Relaxed structures from a DFT study of an O vacancy near the interface of amorphous HfO2 on amorphous Al2O3

They can include metastable forms and reference structures, such as a clean host or a free molecule. Learned potentials proposed many of the starting structures, and made any amorphous part.

A periodic cell (Al52Hf40O157), relaxed in HSE06:
249
Lattice="11 0 0 0 11 0 0 0 23.3476" pbc="T T T"
Al 3.321 7.184 0.014
O 0.766 4.528 0.164
Hf 0.059 6.556 0.274
Hf 1.201 9.533 0.279
Hf 4.702 2.283 0.4
O 2.452 0.183 0.524
O 9.677 3.058 0.465
O 3.771 5.476 0.528
O 7.11 7.273 0.602
Hf 8.182 1.837 0.7
Hf 4.527 10.017 0.984
O 8.804 10.951 0.988
Hf 8.062 8.961 1.051
O 1.756 7.644 1.159
O 10 8.171 1.186
O 4.438 7.855 1.332
O 7.467 4.996 1.562
O 1.01 1.946 1.667
Hf 5.367 5.826 1.829
O 6.37 9.923 1.807
O 5.081 3.745 1.921
O 4.418 1.142 1.987
O 10.165 5.591 2.008
Hf 0.09 3.762 2.145
O 0.849 9.911 2.295
O 7.108 1.677 2.509
Hf 2.363 0.732 2.734
O 3.425 9.934 2.654
O 1.628 4.426 3.072
Hf 2.881 7.992 3.056
Hf 10.64 8.445 3.141
O 8.438 9.154 3.164
Hf 8.448 5.264 3.292
O 3.886 6.27 3.299
O 9.562 3.486 3.535
O 6.6 6.457 3.479
Hf 7.302 10.904 3.499
Hf 5.319 2.629 3.611
O 1.126 7.266 3.683
O 3.513 1.823 4.122
O 9.396 7.001 4.138
O 7.094 3.925 4.292
O 8.995 0.573 4.447
O 1.289 0.849 4.441
O 4.537 4.214 4.587
Hf 2.644 5.127 4.612
Hf 7.468 7.913 4.719
O 6.319 9.716 4.766
O 6.501 1.466 5.033
Hf 8.423 2.51 5.023
O 3.226 8.492 4.952
O 10.751 9.18 5.006
Hf 10.784 0.125 5.489
O 1.925 3.495 5.572
Hf 5.734 5.531 5.636
O 7.763 6.016 5.716
O 5.776 7.555 5.865
O 1.35 6.046 6.027
Hf 4.625 9.237 6.045
O 4.19 0.232 6.082
Hf 2.65 1.61 6.077
O 10.082 5.089 6.117
Hf 10.552 7.179 6.055
O 10.302 2.082 6.18
O 8.556 8.599 6.217
O 3.83 5.836 6.468
O 1.421 0.012 6.825
O 8.115 3.164 6.881
O 4.381 2.789 6.98
Hf 0.652 4.108 7.008
Hf 5.639 1.201 7.216
O 0.923 8.195 7.309
O 9.901 10.627 7.409
O 7.72 0.808 7.481
O 6.3 4.992 7.513
Hf 8.45 5.104 7.466
Hf 7.93 9.82 7.586
Hf 2.551 6.934 7.65
O 5.887 10.086 7.698
O 1.626 2.409 7.824
O 9.601 6.926 7.834
O 3.705 8.665 7.854
Hf 9.417 1.792 8.076
O 10.076 3.794 8.405
O 1.524 5.306 8.389
Hf 0.649 9.931 8.36
Hf 4.9 4.021 8.617
O 3.898 0.767 8.665
O 6.005 2.338 8.931
O 4.141 5.878 9.314
O 0.002 0.804 9.366
O 8.394 9.226 9.374
Hf 4.294 9.905 9.434
O 8.396 5.473 9.516
Hf 2.224 1.641 9.609
O 3.204 3.493 9.67
O 2.133 10.331 9.734
O 2.224 7.281 9.911
Hf 9.431 7.318 9.855
O 10.997 8.677 9.914
O 8.877 2.172 9.981
O 5.795 8.447 10.031
Hf 2.211 5.218 10.284
O 5.858 10.931 10.437
Hf 9.592 4.047 10.517
O 0.798 3.796 10.562
O 5.63 3.974 10.783
Hf 5.594 1.883 10.882
Hf 4.551 7.117 10.878
O 10.516 6.04 11.008
Hf 7.26 9.593 11.079
O 3.711 1.481 11.246
O 3.628 8.929 11.225
Hf 10.205 0.835 11.298
Hf 1.517 8.87 11.349
O 8.378 7.851 11.489
O 1.288 1.445 11.577
O 8.257 0.268 11.763
O 8.254 4.423 12.037
O 3.213 5.944 12.01
O 6.152 6.479 12.024
O 10.17 2.694 12.097
Al 6.527 4.734 12.054
O 10.993 10.106 12.115
Al 0.872 3.17 12.227
Al 2.738 1.204 12.735
O 6.469 2.071 12.696
Al 10.748 6.256 12.765
O 1.115 7.434 12.818
Al 7.497 7.31 12.979
O 6.86 9.078 13.006
O 0.639 4.762 13.107
O 2.127 10.463 13.233
Al 8.125 1.322 13.326
O 2.233 2.897 13.363
O 4.25 0.646 13.65
O 9.075 6.316 13.558
Al 2.749 6.602 13.635
O 9.829 0.731 13.677
O 6.585 4.588 13.846
Al 0.334 10.663 13.895
Al 8.373 4.535 13.972
O 3.536 8.196 13.999
Al 5.63 1.542 14.198
O 8.634 2.801 14.284
Al 3.578 10.022 14.273
O 7.022 0.464 14.516
O 4.376 5.872 14.483
Al 1.51 4.081 14.682
O 6.758 7.3 14.742
Al 6.838 9.7 14.672
O 0.855 1.196 14.901
Al 10.213 2.107 14.924
Al 4.894 7.539 15.024
Al 5.393 4.617 15.125
O 1.945 5.833 15.074
O 10.823 3.805 15.349
O 5.177 9.499 15.286
O 10.811 9.646 15.253
O 5.232 2.808 15.383
O 8.22 9.177 15.642
O 8.416 5.193 15.796
O 3.071 10.815 15.785
Al 8.199 7.302 15.901
Al 2.184 1.343 16.045
O 2.396 3.192 15.986
O 9.965 7.079 16.223
O 9.632 1.216 16.335
Al 10.229 5.176 16.439
Al 9.317 10.418 16.389
Al 0.027 8.462 16.55
O 4.321 7.357 16.685
Al 2.243 6.259 16.814
O 5.849 4.884 16.876
Al 4.338 10.318 17.015
Al 5.507 2.414 17.158
O 1.605 7.924 17.172
O 5.29 0.744 17.323
Al 7.635 4.661 17.341
O 7.246 2.854 17.376
O 0.703 5.509 17.357
O 7.355 7.157 17.493
Al 8.512 1.661 17.592
O 8.005 10.989 17.612
O 2.468 1.555 17.749
O 10.332 9.708 17.689
Al 2.527 3.392 17.779
Al 5.618 7.639 17.819
O 9.573 4.371 17.934
O 3.179 5.182 17.88
O 5.529 9.357 18.033
O 2.95 10.077 18.207
O 4.396 3.181 18.403
Al 4.887 4.995 18.434
Al 2.095 8.673 18.703
Al 6.876 10.271 18.707
O 1.163 3.56 18.947
Al 0.151 5.067 19.042
O 7.623 5.127 19.082
O 9.126 2.049 19.164
O 5.306 6.588 19.168
Al 2.671 0.517 19.25
Al 8.024 6.975 19.269
Al 10.654 10.388 19.333
O 9.743 6.877 19.521
O 7.68 8.877 19.479
O 0.846 0.642 19.565
Al 8.824 3.834 19.591
O 0.671 8.998 19.713
O 3.056 7.937 19.948
O 1.124 6.27 19.974
O 6.721 0.455 20.096
Al 1 2.318 20.191
O 2.751 2.01 20.271
O 5.363 4.445 20.253
Al 3.974 3.228 20.375
O 10.27 4.252 20.538
Al 0.007 7.564 20.49
O 3.777 10.667 20.533
O 9.454 10.818 20.54
Al 8.303 1.282 20.619
Al 2.699 6.33 20.787
O 7.878 3.057 20.913
Al 5.728 6.111 20.965
O 7.264 7.007 20.98
O 3.001 4.555 21.12
Al 3.988 8.912 21.127
Al 5.295 0.316 21.234
Al 7.268 8.751 21.181
O 5.064 2.261 21.407
O 5.671 9.392 21.485
Al 6.385 3.513 21.611
O 4.331 6.986 21.711
O 0.52 2.471 21.901
O 0.1 8.083 22.206
Al 10.389 3.892 22.335
O 6.402 5.118 22.389
O 1.955 6.357 22.437
O 8.361 9.33 22.416
Al 9.388 10.848 22.388
O 9.457 5.558 22.724
O 3.14 8.991 22.772
O 0.124 0.021 22.856
Al 2.519 4.583 22.895
O 5.18 0.393 23.014
O 6.626 2.726 23.249
O 2.843 2.824 23.23
Al 1.341 1.554 23.263
Al 7.782 5.756 23.306

A periodic cell (Al52Hf40O157), relaxed in HSE06:
249
Lattice="11 0 0 0 11 0 0 0 23.3476" pbc="T T T"
Al 3.313 7.165 0.014
O 0.762 4.511 0.157
Hf 0.059 6.543 0.256
Hf 1.163 9.508 0.308
Hf 4.695 2.28 0.422
O 2.406 0.165 0.518
O 9.676 3.043 0.476
O 3.766 5.453 0.522
O 7.147 7.265 0.581
Hf 8.175 1.837 0.777
Hf 4.511 9.992 0.968
Hf 8.072 8.943 1.061
O 1.747 7.619 1.156
O 10.048 8.212 1.153
O 4.426 7.823 1.327
O 8.627 10.982 1.389
O 7.461 4.98 1.574
O 1.002 1.945 1.68
O 6.327 9.837 1.785
O 5.068 3.736 1.939
Hf 5.344 5.802 1.854
O 4.391 1.131 1.986
O 10.17 5.613 2.004
Hf 0.082 3.767 2.153
O 0.858 9.878 2.324
O 7.05 1.732 2.572
O 3.418 9.924 2.637
Hf 2.347 0.716 2.742
O 1.623 4.42 3.074
Hf 2.886 7.987 3.056
Hf 10.649 8.38 3.145
O 8.446 9.053 3.154
Hf 8.434 5.258 3.312
O 3.887 6.263 3.308
Hf 7.382 10.884 3.368
O 9.544 3.479 3.528
O 6.598 6.456 3.484
Hf 5.3 2.62 3.652
O 1.154 7.221 3.692
O 3.492 1.817 4.127
O 9.412 6.967 4.166
O 7.093 3.95 4.319
O 1.271 0.847 4.442
O 8.975 0.566 4.46
O 4.526 4.222 4.6
Hf 2.623 5.14 4.621
Hf 7.468 7.923 4.723
O 6.358 9.74 4.71
O 3.235 8.515 4.937
Hf 8.396 2.505 5.046
O 10.756 9.165 4.986
O 6.467 1.54 5.125
Hf 10.77 0.113 5.484
O 1.913 3.504 5.58
Hf 5.726 5.544 5.638
O 7.753 6.032 5.738
O 5.771 7.574 5.856
O 1.337 6.05 6.041
Hf 4.646 9.267 6.014
O 4.183 0.251 6.083
Hf 2.634 1.616 6.089
O 10.07 5.09 6.136
Hf 10.533 7.179 6.077
O 10.285 2.074 6.18
O 8.566 8.603 6.218
O 3.82 5.858 6.459
O 1.412 0.016 6.826
O 8.114 3.171 6.903
O 4.355 2.801 6.994
Hf 0.646 4.122 7.022
Hf 5.652 1.225 7.19
O 0.918 8.201 7.313
O 9.902 10.621 7.408
O 7.73 0.815 7.502
O 6.284 4.998 7.515
Hf 8.435 5.108 7.479
Hf 2.553 6.951 7.65
Hf 7.929 9.827 7.585
O 5.889 10.104 7.675
O 1.608 2.415 7.833
O 3.707 8.684 7.83
O 9.59 6.93 7.851
Hf 9.426 1.795 8.084
O 10.075 3.8 8.418
O 1.519 5.324 8.397
Hf 0.645 9.934 8.363
Hf 4.889 4.023 8.619
O 3.881 0.776 8.67
O 6.001 2.347 8.926
O 4.135 5.885 9.311
O 10.996 0.803 9.371
O 8.388 9.232 9.377
Hf 4.287 9.913 9.418
O 8.387 5.477 9.529
Hf 2.223 1.645 9.611
O 3.193 3.501 9.678
O 2.128 10.332 9.738
O 2.235 7.297 9.916
Hf 9.425 7.326 9.865
O 10.995 8.678 9.918
O 8.878 2.177 9.994
O 5.791 8.451 10.02
Hf 2.207 5.227 10.287
O 5.853 10.935 10.427
Hf 9.588 4.054 10.523
O 0.79 3.809 10.569
O 5.623 3.977 10.787
Hf 5.594 1.886 10.875
Hf 4.543 7.129 10.872
O 10.51 6.048 11.017
Hf 7.249 9.598 11.075
O 3.712 1.491 11.25
O 3.632 8.944 11.226
Hf 10.197 0.844 11.3
Hf 1.519 8.879 11.347
O 8.37 7.861 11.496
O 1.285 1.453 11.579
O 8.249 0.269 11.766
O 8.247 4.428 12.045
O 3.211 5.952 12.011
O 6.143 6.485 12.025
O 10.168 2.702 12.11
Al 6.518 4.741 12.054
O 10.989 10.113 12.112
Al 0.87 3.179 12.229
Al 2.736 1.21 12.733
O 6.466 2.071 12.695
Al 10.743 6.265 12.771
O 1.113 7.441 12.824
Al 7.486 7.316 12.979
O 6.842 9.082 13.006
O 0.635 4.77 13.113
O 2.124 10.466 13.229
Al 8.117 1.323 13.325
O 2.23 2.904 13.366
O 9.067 6.324 13.565
Al 2.74 6.608 13.632
O 4.245 0.648 13.652
O 9.824 0.732 13.675
O 6.577 4.59 13.848
Al 0.332 10.666 13.885
Al 8.366 4.537 13.97
O 3.532 8.2 14.002
Al 5.625 1.545 14.194
O 8.627 2.803 14.288
Al 3.573 10.024 14.269
O 7.016 0.467 14.521
O 4.37 5.873 14.486
Al 1.508 4.085 14.682
O 6.749 7.302 14.746
Al 6.83 9.701 14.671
O 0.853 1.196 14.897
Al 10.212 2.11 14.912
Al 4.887 7.537 15.024
Al 5.386 4.618 15.126
O 1.944 5.836 15.075
O 10.81 9.643 15.239
O 10.82 3.804 15.35
O 5.171 9.5 15.294
O 5.223 2.808 15.385
O 8.216 9.174 15.635
O 8.413 5.199 15.798
O 3.068 10.815 15.784
Al 8.198 7.297 15.895
Al 2.183 1.344 16.039
O 2.393 3.194 15.987
O 9.967 7.079 16.218
O 9.628 1.21 16.319
Al 10.23 5.179 16.436
Al 9.317 10.413 16.37
Al 0.033 8.458 16.532
O 4.311 7.354 16.687
Al 2.252 6.258 16.812
O 5.845 4.895 16.877
Al 4.34 10.311 17.006
Al 5.499 2.407 17.153
O 1.605 7.921 17.166
O 5.294 0.735 17.333
Al 7.628 4.67 17.34
O 7.236 2.86 17.358
O 0.709 5.503 17.352
O 7.358 7.16 17.496
Al 8.496 1.662 17.555
O 8.005 10.985 17.61
O 2.474 1.552 17.745
O 10.334 9.706 17.668
Al 2.529 3.39 17.777
Al 5.615 7.628 17.816
O 9.575 4.386 17.937
O 3.181 5.179 17.887
O 5.529 9.346 18.031
O 2.953 10.071 18.202
O 4.399 3.177 18.402
Al 4.889 4.99 18.439
Al 2.1 8.666 18.697
Al 6.87 10.264 18.7
O 1.165 3.55 18.946
Al 0.156 5.055 19.032
O 9.106 2.067 19.124
O 7.618 5.126 19.087
Al 2.678 0.511 19.244
O 5.312 6.584 19.172
Al 8.018 6.983 19.276
Al 10.667 10.387 19.293
O 9.736 6.877 19.519
O 7.679 8.887 19.5
O 0.851 0.639 19.561
Al 8.825 3.844 19.588
O 0.668 8.996 19.698
O 3.054 7.929 19.948
O 1.125 6.261 19.963
O 6.708 0.45 20.095
Al 1.01 2.313 20.195
O 2.759 2.001 20.269
O 5.365 4.438 20.258
Al 3.98 3.221 20.376
Al 8.276 1.295 20.54
O 10.275 4.233 20.538
Al 0.009 7.555 20.473
O 3.775 10.654 20.531
O 9.446 10.846 20.475
Al 2.698 6.318 20.782
O 7.884 3.039 20.914
Al 5.735 6.102 20.972
O 7.264 7.016 20.991
O 2.996 4.541 21.115
Al 3.981 8.9 21.135
Al 5.28 0.313 21.243
Al 7.268 8.76 21.207
O 5.069 2.254 21.407
O 5.666 9.389 21.506
Al 6.39 3.495 21.623
O 4.33 6.972 21.71
O 0.507 2.437 21.903
O 0.088 8.063 22.184
Al 10.383 3.872 22.341
Al 9.407 10.883 22.274
O 6.415 5.099 22.388
O 1.95 6.341 22.43
O 8.362 9.409 22.442
O 9.453 5.531 22.721
O 3.123 8.973 22.774
O 0.056 0 22.91
Al 2.515 4.567 22.892
O 5.157 0.392 23.018
O 2.836 2.807 23.229
Al 1.333 1.552 23.283
O 6.636 2.688 23.257
Al 7.787 5.729 23.321

A periodic cell (Al104Hf80O315, charge +2), relaxed in HSE06:
499
Lattice="11 11 0 -11 11 0 0 0 23.3476" pbc="T T T"
Al 3.366 18.189 0.011
Al 3.347 7.117 0.055
O 0.743 4.528 0.173
O 0.871 15.528 0.157
Hf 0.124 17.555 0.202
Hf 0.066 6.569 0.296
Hf 1.237 9.473 0.344
Hf 4.752 13.242 0.449
Hf -6.286 13.283 0.366
O -1.133 13.991 0.369
Hf 1.194 20.467 0.37
O -1.333 3.098 0.525
O -3.656 7.479 0.459
O -2.341 11.401 0.481
O 3.813 16.478 0.517
O 3.677 5.392 0.621
O 2.489 11.133 0.594
O -8.585 11.154 0.622
O -3.403 18.093 0.68
Hf 8.2 12.823 0.805
Hf -2.925 9.167 0.944
Hf 8.167 8.899 1.047
Hf 4.568 9.899 1.003
Hf -6.472 10.011 0.999
O -0.924 8.448 1.127
Hf -2.853 13.35 1.062
O 1.82 18.574 1.145
O -0.763 19.346 1.12
O 1.75 7.595 1.214
O 4.54 7.733 1.29
O -6.526 7.885 1.338
O -3.14 15.495 1.383
O 8.664 10.983 1.491
O -3.611 5.158 1.582
O 0.999 1.961 1.714
O 6.403 9.759 1.737
O 1.085 12.936 1.687
O -4.585 10.079 1.762
O -5.807 14.716 1.859
O -0.853 5.68 2.015
O -6.559 12.22 2.005
O 5.058 14.725 1.969
O -0.735 16.691 1.977
Hf 5.237 16.739 1.978
O 4.47 12.155 2.069
Hf 0.178 14.774 2.08
Hf 0.043 3.795 2.157
Hf 4.944 5.779 2.198
O 0.998 9.78 2.437
O 1.057 20.718 2.446
O 7.096 12.738 2.632
O 3.527 9.936 2.71
O -7.437 10.003 2.737
O -3.888 12.756 2.689
Hf -8.603 11.75 2.777
Hf 2.437 11.752 2.785
O 1.583 4.477 3.087
O 8.492 8.975 3.138
O -2.595 9.279 3.098
O 1.672 15.385 3.067
Hf 2.837 19.095 3.077
Hf 2.545 8.231 3.244
Hf -0.559 8.504 3.168
Hf -2.537 16.227 3.162
Hf -0.34 19.246 3.158
Hf -2.624 5.301 3.322
Hf 7.443 10.848 3.323
O 3.802 17.339 3.324
O -4.332 17.375 3.269
O 3.54 6.505 3.386
O -1.467 14.416 3.372
O -1.491 3.515 3.511
O -4.491 6.475 3.541
Hf -3.783 10.928 3.592
Hf -5.702 13.663 3.615
Hf 5.308 13.628 3.695
O 1.184 18.12 3.722
O 0.868 7.315 3.862
O -1.752 7.064 4.118
O -7.501 12.933 4.138
O 3.496 12.867 4.175
O -1.617 17.88 4.171
O -3.924 3.966 4.314
O -3.88 14.977 4.311
O -6.431 15.491 4.264
O 1.28 11.863 4.442
O 8.971 11.543 4.485
O -2.069 11.6 4.486
O -9.698 11.84 4.463
O 4.5 15.291 4.559
Hf 2.553 16.226 4.628
Hf 2.533 5.169 4.662
Hf 7.423 7.875 4.664
O 6.359 9.718 4.66
Hf -3.636 7.93 4.757
O -4.78 9.722 4.77
O -7.865 8.54 4.987
O -0.366 9.269 5.008
Hf -2.6 13.545 5.046
Hf 8.383 13.501 5.03
O -0.254 20.114 4.964
O 3.026 8.648 5.1
O -4.557 12.513 5.092
O 6.449 12.584 5.191
Hf 10.772 11.076 5.479
Hf -0.229 11.191 5.515
O 1.884 3.513 5.583
O 5.597 7.511 5.592
O 1.888 14.545 5.591
Hf -5.337 5.554 5.68
O -3.301 6.062 5.749
Hf -5.311 16.513 5.737
O -3.357 17.104 5.833
O -5.297 7.587 5.917
Hf -0.45 7.223 6.029
Hf 4.63 9.296 5.994
O -0.941 5.132 6.091
O 1.325 6.074 6.07
Hf -6.461 9.266 6.088
O -6.85 11.271 6.066
O 4.168 11.262 6.076
Hf -8.399 12.623 6.104
Hf 2.637 12.668 6.124
O -1.01 16.082 6.146
O 1.254 17.054 6.085
Hf -0.534 18.18 6.105
O -0.72 2.054 6.167
O 8.502 8.603 6.157
O -2.525 8.654 6.21
O -0.746 13.139 6.187
O 3.787 5.773 6.511
O 3.753 16.888 6.462
O -9.6 11.011 6.832
O 1.381 11.064 6.849
O -2.876 3.186 6.883
O -6.605 13.875 6.911
O -2.956 14.184 6.901
Hf 0.612 4.137 7.034
O 4.343 13.815 7.005
Hf 0.601 15.127 7.027
Hf -5.394 12.24 7.216
Hf 5.645 12.227 7.199
O 0.895 8.232 7.299
O 0.86 19.205 7.335
O 9.897 10.602 7.386
O -1.144 10.668 7.422
O -4.737 4.992 7.533
Hf -2.576 5.133 7.459
O -3.328 11.836 7.517
O 7.72 11.811 7.534
Hf -2.608 16.118 7.524
Hf 7.932 9.821 7.57
Hf -3.115 9.85 7.608
O 5.89 10.078 7.62
O -4.744 16.039 7.62
Hf 2.522 6.981 7.684
O -5.164 10.118 7.696
Hf 2.484 17.954 7.686
O 1.6 2.431 7.823
O -1.42 6.96 7.814
O 3.742 8.66 7.834
O 1.591 13.445 7.846
O -7.361 8.698 7.887
O -1.477 17.953 7.863
Hf -1.587 1.802 8.07
Hf -1.628 12.812 8.11
O -0.941 3.814 8.4
O 1.499 5.322 8.397
Hf 0.601 9.963 8.371
O -0.974 14.805 8.432
O 1.479 16.317 8.421
Hf 0.632 20.944 8.383
O -7.154 11.805 8.627
Hf -6.172 15.042 8.647
O 3.86 11.764 8.652
Hf 4.881 15.02 8.658
O 5.989 13.339 8.939
O -5.057 13.365 8.938
O 4.094 5.906 9.339
O 4.116 16.882 9.322
O -0.02 0.814 9.361
O -2.63 9.234 9.381
O 8.377 9.233 9.37
Hf -6.732 9.944 9.447
Hf 4.272 9.903 9.421
O -0.025 11.824 9.379
O -2.615 5.49 9.51
Hf 2.21 12.645 9.615
Hf -8.81 12.661 9.618
O -2.621 16.486 9.566
O 3.149 3.521 9.698
O 2.108 10.328 9.731
O 3.179 14.497 9.699
Hf -1.587 7.334 9.843
O -8.885 10.359 9.754
O 2.146 7.312 9.87
O -0.043 8.709 9.912
Hf -1.582 18.334 9.884
O 2.202 18.292 9.923
O -0.017 19.689 9.929
O -2.123 2.189 9.988
O 5.791 8.447 10.024
O -5.228 8.47 10.024
O -2.158 13.182 10.013
Hf 2.148 5.259 10.302
Hf 2.185 16.222 10.304
O 5.847 10.928 10.402
O -5.149 10.955 10.421
Hf -1.429 4.06 10.521
Hf -1.421 15.057 10.546
O 0.76 3.798 10.557
O 0.771 14.795 10.565
O -5.405 14.987 10.811
O 5.617 14.965 10.8
Hf -6.465 7.132 10.87
Hf 4.569 7.116 10.897
Hf -5.417 12.897 10.891
Hf 5.594 12.871 10.888
O -0.483 6.057 11
O -0.493 17.048 11.028
Hf -3.762 9.599 11.08
Hf 7.245 9.601 11.072
O -7.385 8.947 11.225
O 3.616 8.917 11.204
O -7.304 12.479 11.225
O 3.711 12.464 11.244
Hf -0.821 0.857 11.302
Hf 1.501 8.876 11.332
Hf -0.809 11.835 11.32
Hf 1.507 19.885 11.36
O -2.638 7.858 11.484
O -2.631 18.87 11.504
O 1.27 1.458 11.582
O 1.281 12.443 11.583
O -2.76 11.264 11.775
O 8.234 11.278 11.764
O -2.762 4.439 12.044
O 3.183 5.984 11.998
O -4.866 6.483 12.026
O 6.152 6.473 12.044
O 3.21 16.954 12.005
O -0.844 2.713 12.118
Al -4.495 4.738 12.069
O -0.013 10.1 12.118
O -0.833 13.699 12.125
O -2.76 15.424 12.071
Al -4.49 15.726 12.082
O -0.019 21.124 12.103
Al 0.862 3.183 12.228
Al 0.872 14.174 12.226
Al -8.272 12.208 12.722
Al 2.732 12.199 12.733
O -4.529 13.078 12.702
O 6.462 13.062 12.708
Al -0.267 6.274 12.761
O 1.097 7.451 12.822
Al -0.258 17.266 12.782
O 1.109 18.446 12.83
Al -3.514 7.312 12.971
O -4.161 9.079 13.007
O 6.832 9.077 13.003
Al -3.511 18.317 12.985
O 0.65 4.787 13.095
O 0.647 15.772 13.101
O 2.129 10.447 13.227
O -8.877 10.459 13.219
Al -2.882 12.315 13.333
Al 8.111 12.317 13.338
O 2.243 13.906 13.348
O 2.234 2.91 13.356
O -1.934 6.329 13.563
Al 2.711 6.617 13.627
O -6.743 11.632 13.607
O -1.158 11.725 13.647
O -1.939 17.331 13.576
Al 2.739 17.605 13.615
O 4.241 11.64 13.656
O 9.819 11.732 13.669
O -4.422 4.568 13.859
Al 0.343 10.645 13.889
Al -10.669 10.668 13.87
O -4.436 15.56 13.875
Al -2.632 4.532 13.974
O -7.454 8.191 13.981
O 3.532 8.189 13.992
Al -2.643 15.527 13.988
Al -7.418 10.02 14.248
Al -5.381 12.534 14.182
Al 5.626 12.525 14.2
O -2.377 2.797 14.297
Al 3.578 10.009 14.267
O -2.367 13.791 14.297
O 4.352 5.848 14.464
O 7.015 11.446 14.531
O -3.989 11.462 14.53
O 4.388 16.846 14.473
Al 1.509 4.102 14.675
O -4.246 7.307 14.742
O 6.743 7.29 14.747
Al -4.17 9.689 14.674
Al 6.827 9.677 14.675
Al 1.535 15.084 14.671
O 0.861 1.199 14.874
Al -0.783 2.112 14.904
O 0.884 12.185 14.871
Al -0.75 13.113 14.856
Al -6.109 7.512 14.997
Al 4.876 7.51 15.012
O 1.931 5.856 15.085
Al -5.651 15.589 15.129
Al 5.389 15.585 15.14
O 1.97 16.83 15.052
O -0.186 20.629 15.205
O -0.178 3.812 15.333
O -5.832 9.492 15.296
O 5.168 9.477 15.293
O -0.181 9.645 15.276
O -0.157 14.799 15.333
O -5.815 13.764 15.4
O 5.244 13.759 15.427
O 8.218 9.148 15.636
O -2.781 9.181 15.645
O -2.568 5.202 15.795
O 3.087 10.796 15.793
O -7.895 10.858 15.758
O -2.571 16.191 15.795
Al -2.797 7.297 15.892
Al -2.779 18.269 15.868
O 2.385 3.208 15.983
Al 2.206 12.332 16.027
Al -8.818 12.362 16.023
O 2.424 14.173 15.962
O -1.35 12.187 16.233
O -1.007 18.067 16.195
O -1.035 7.089 16.25
Al 9.325 10.397 16.35
O 9.663 12.197 16.314
Al -0.754 5.182 16.44
Al -1.662 10.409 16.367
Al -0.721 16.194 16.42
Al 0.066 19.444 16.493
Al 0.031 8.465 16.585
O -6.734 7.31 16.653
O 4.273 7.313 16.674
Al 2.273 6.276 16.825
Al 2.35 17.268 16.779
O -5.197 15.915 16.87
O 5.883 15.895 16.867
Al -6.673 10.3 16.991
Al 4.338 10.267 17.015
O 1.639 18.92 17.133
O 1.592 7.925 17.229
Al 5.548 13.329 17.184
Al -5.52 13.371 17.162
Al -3.346 4.64 17.326
O -3.797 13.906 17.296
Al -3.417 15.759 17.333
O 0.788 16.506 17.307
O 0.723 5.5 17.362
O 5.363 11.648 17.434
O -5.641 11.678 17.419
Al -2.531 12.717 17.358
O 7.27 13.83 17.369
O -3.657 7.184 17.482
O -3.634 18.052 17.478
O -2.994 11.045 17.588
O 8.032 10.978 17.603
Al 8.551 12.648 17.567
O -0.641 20.682 17.623
O -0.674 9.747 17.716
O 2.551 12.533 17.728
O -8.52 12.557 17.733
Al 2.609 14.372 17.744
Al 2.503 3.396 17.775
Al -5.416 7.577 17.782
Al 5.606 7.563 17.794
O -1.409 4.368 17.934
O 3.165 5.166 17.91
O -1.347 15.465 17.947
O 3.243 16.14 17.853
O -5.518 9.289 17.999
O 5.52 9.274 17.994
O -8.06 10.081 18.171
O 2.961 10.051 18.23
Al 4.865 4.963 18.441
O 4.469 14.141 18.406
O -6.609 14.153 18.398
Al 4.941 15.946 18.438
Al -4.216 10.302 18.578
Al 6.814 10.291 18.637
Al 2.123 19.657 18.669
Al 2.081 8.675 18.758
O -1.862 13.114 18.902
O 1.256 14.534 18.905
O 1.16 3.544 18.969
Al 0.163 5.058 19.043
Al 0.246 16.019 18.966
O -1.848 2.051 19.141
O -3.366 5.141 19.056
O -5.711 6.556 19.15
O -3.358 16.082 19.114
O 5.306 6.547 19.171
Al -2.959 7.009 19.218
Al -8.334 11.51 19.231
Al 2.722 11.506 19.244
Al -0.303 21.367 19.224
Al -0.334 10.451 19.338
Al -2.979 17.987 19.277
O 7.626 8.881 19.444
O -3.274 9 19.421
O -1.248 6.904 19.509
O -10.151 11.637 19.547
O 0.882 11.668 19.549
Al -2.095 14.844 19.528
O -1.277 17.917 19.542
Al -2.174 3.842 19.586
O 0.695 19.988 19.662
O 0.637 9.039 19.76
O -7.927 7.926 19.928
O 1.143 17.242 19.944
O 1.129 6.267 19.987
O 3.043 7.933 20.005
O -4.317 11.453 20.037
O 6.714 11.412 20.105
Al -2.764 12.289 20.146
Al 0.993 2.302 20.213
Al 1.084 13.338 20.182
O -5.626 15.398 20.247
O -8.254 12.987 20.284
O 2.826 12.986 20.261
O 5.398 15.43 20.272
O 9.47 10.782 20.393
Al -7.033 14.207 20.377
Al 4.041 14.204 20.393
Al 0.036 18.552 20.443
Al 0.011 7.558 20.502
O -7.235 10.639 20.5
Al 8.275 12.273 20.526
O -0.63 15.13 20.482
O -0.735 4.248 20.554
O 3.8 10.636 20.565
O -1.51 11.142 20.629
Al 2.706 6.309 20.813
Al 2.729 17.316 20.755
Al -5.235 6.118 20.936
O -3.741 7.077 20.884
O -3.031 13.885 20.86
O 7.857 14.036 20.863
Al 5.767 6.061 20.972
O -3.742 18.021 20.974
O 2.998 4.524 21.14
Al -3.712 8.808 21.108
Al -7.005 8.895 21.128
O 3.035 15.535 21.106
Al 7.273 8.761 21.159
Al 4.004 8.886 21.169
Al -5.748 11.302 21.216
Al 5.307 11.297 21.28
O -5.914 13.23 21.371
O -5.311 9.426 21.474
O 5.119 13.247 21.458
Al -4.545 14.43 21.53
O 5.682 9.362 21.563
O 4.35 6.904 21.736
O -6.631 6.999 21.698
Al 6.429 14.525 21.664
O 0.485 2.432 21.932
O 0.644 13.431 21.898
Al 9.578 10.643 22.133
O 0.127 19.088 22.15
O 0.127 8.076 22.215
O -2.551 9.429 22.278
O 8.501 12.018 22.312
Al -0.462 14.862 22.29
O -4.441 16.016 22.306
Al -0.631 3.899 22.358
O -4.512 5.168 22.351
O 8.415 9.324 22.405
Al -1.444 10.826 22.388
O 2.003 17.358 22.402
O 1.961 6.336 22.46
O -1.401 16.473 22.628
O -1.533 5.576 22.736
O 3.151 8.93 22.819
O -7.858 8.995 22.779
Al 2.481 4.546 22.903
O -10.891 10.966 22.917
O 0.218 11 22.876
Al 2.595 15.571 22.879
O -5.931 11.389 22.988
O 5.194 11.353 23.067
O -4.295 13.57 23.157
O -8.168 13.781 23.234
O 2.914 13.807 23.244
Al 1.332 1.542 23.316
Al -3.201 5.844 23.321
Al 1.437 12.536 23.29
O 6.658 13.771 23.332
Al -3.07 16.575 23.276
